Relaxed structures: P4/mmm FePd(001) on Fm-3m Cu(110)

6 cells of FePd(001) on 5 of Cu(110), with [120] along [1-11]; the film is strained by +4.5% and −1.5% in the plane and −1.7% along its normal. The learned potential PET-MAD placed the film on the substrate, for up to three pairs of terminations. DFT then relaxed up to 6 Å on each side of the interface, with the rest of the substrate held and the rest of the film rigid, and the same atoms of each slab alone.

The interface (50 Cu, 24 Fe and 24 Pd atoms), relaxed in r2SCAN+rVV10:
98
Lattice="-5.0479 3.5694 0 -2.5239 -7.1388 0 0 0 40.32" pbc="T T F"
Cu -3.782 -5.356 7.314
Cu -6.306 -1.787 7.314
Cu -3.782 -1.787 7.314
Cu -1.258 -1.787 7.314
Cu -3.782 1.783 7.314
Cu -7.568 -3.571 8.449
Cu -5.044 -3.571 8.449
Cu -2.52 -3.571 8.449
Cu -5.044 -0.002 8.449
Cu -2.52 -0.002 8.449
Cu -3.781 -5.354 9.747
Cu -6.305 -1.784 9.747
Cu -3.781 -1.784 9.747
Cu -1.257 -1.784 9.747
Cu -3.781 1.785 9.747
Cu -5.047 -3.57 10.982
Cu -2.523 -3.57 10.982
Cu -5.046 0 10.982
Cu -2.523 0 10.982
Cu -5.046 3.569 10.982
Cu -3.786 -5.354 12.22
Cu -6.31 -1.785 12.22
Cu -3.786 -1.785 12.22
Cu -1.262 -1.785 12.22
Cu -3.786 1.785 12.22
Cu -2.516 -3.537 13.449
Cu -5.049 3.544 13.45
Cu -4.981 -3.551 13.474
Cu -2.566 -0.014 13.504
Cu -5.072 -0.016 13.591
Cu -3.756 1.836 14.631
Cu -3.708 -5.415 14.674
Cu -6.308 -1.932 14.671
Cu -1.294 -1.667 14.731
Cu -3.802 -1.654 15.11
Cu -2.391 -3.636 15.816
Cu -4.996 -3.797 15.972
Cu -2.481 0.331 16.138
Cu -4.948 0.556 16.219
Cu -4.917 3.202 16.374
Cu -5.674 -1.557 16.869
Cu -3.244 -5.371 17.15
Cu -1.899 -1.785 17.126
Cu -3.966 -2.926 17.881
Cu -3.723 -0.556 18.121
Cu -5.365 -5.098 18.242
Cu -1.933 -3.908 18.502
Cu -6.457 -2.887 18.57
Cu -1.295 -0.054 18.63
Cu -5.148 1.292 18.608
Fe -2.291 -1.949 20.033
Fe -3.151 -5.423 20.158
Fe -4.492 -3.28 20.195
Fe -5.367 -0.88 20.154
Fe -3.185 0.554 20.247
Fe -4.462 2.771 20.352
Pd -2.524 -3.729 21.976
Pd -6.326 -2.534 22.005
Pd -1.308 -0.177 21.968
Pd -5.104 0.995 22.024
Pd -5.059 -4.928 22.114
Pd -3.796 -1.368 22.087
Fe -3.154 -5.535 23.849
Fe -4.421 -3.139 23.869
Fe -1.895 -1.955 23.864
Fe -5.737 -0.773 23.87
Fe -3.193 0.411 23.873
Fe -4.466 2.809 23.852
Pd -5.074 -4.933 25.699
Pd -2.55 -3.743 25.699
Pd -6.336 -2.553 25.699
Pd -3.812 -1.363 25.699
Pd -1.288 -0.173 25.699
Pd -5.074 1.016 25.699
Fe -3.181 -5.527 27.528
Fe -4.443 -3.148 27.528
Fe -1.919 -1.958 27.528
Fe -5.705 -0.768 27.528
Fe -3.181 0.422 27.528
Fe -4.443 2.801 27.528
Pd -5.074 -4.933 29.358
Pd -2.55 -3.743 29.358
Pd -6.336 -2.553 29.358
Pd -3.812 -1.363 29.358
Pd -1.288 -0.173 29.358
Pd -5.074 1.016 29.358
Fe -3.181 -5.527 31.187
Fe -4.443 -3.148 31.187
Fe -1.919 -1.958 31.187
Fe -5.705 -0.768 31.187
Fe -3.181 0.422 31.187
Fe -4.443 2.801 31.187
Pd -5.074 -4.933 33.017
Pd -2.55 -3.743 33.017
Pd -6.336 -2.553 33.017
Pd -3.812 -1.363 33.017
Pd -1.288 -0.173 33.017
Pd -5.074 1.016 33.017

The strained slab of P4/mmm FePd(001) alone (24 Fe and 24 Pd atoms), relaxed in r2SCAN+rVV10:
48
Lattice="-5.0479 3.5694 0 -2.5239 -7.1388 0 0 0 25.92" pbc="T T F"
Fe -3.062 -5.491 6.56
Fe -4.324 -3.111 6.56
Fe -1.8 -1.921 6.56
Fe -5.585 -0.732 6.56
Fe -3.062 0.458 6.56
Fe -4.324 2.838 6.56
Pd -4.955 -4.896 8.367
Pd -2.431 -3.706 8.367
Pd -6.216 -2.516 8.367
Pd -3.693 -1.326 8.367
Pd -1.169 -0.137 8.367
Pd -4.955 1.053 8.367
Fe -3.062 -5.49 10.213
Fe -4.324 -3.111 10.213
Fe -1.8 -1.921 10.213
Fe -5.585 -0.731 10.213
Fe -3.062 0.458 10.213
Fe -4.324 2.838 10.213
Pd -4.955 -4.896 12.045
Pd -2.431 -3.706 12.045
Pd -6.216 -2.516 12.045
Pd -3.693 -1.326 12.045
Pd -1.169 -0.137 12.045
Pd -4.955 1.053 12.045
Fe -3.062 -5.49 13.875
Fe -4.324 -3.111 13.875
Fe -1.8 -1.921 13.875
Fe -5.586 -0.731 13.875
Fe -3.062 0.458 13.875
Fe -4.324 2.838 13.875
Pd -4.955 -4.896 15.704
Pd -2.431 -3.706 15.704
Pd -6.216 -2.516 15.704
Pd -3.693 -1.326 15.704
Pd -1.169 -0.137 15.704
Pd -4.955 1.053 15.704
Fe -3.062 -5.49 17.534
Fe -4.324 -3.111 17.534
Fe -1.8 -1.921 17.534
Fe -5.586 -0.731 17.534
Fe -3.062 0.458 17.534
Fe -4.324 2.838 17.534
Pd -4.955 -4.896 19.363
Pd -2.431 -3.706 19.363
Pd -6.216 -2.516 19.363
Pd -3.693 -1.326 19.363
Pd -1.169 -0.137 19.363
Pd -4.955 1.053 19.363
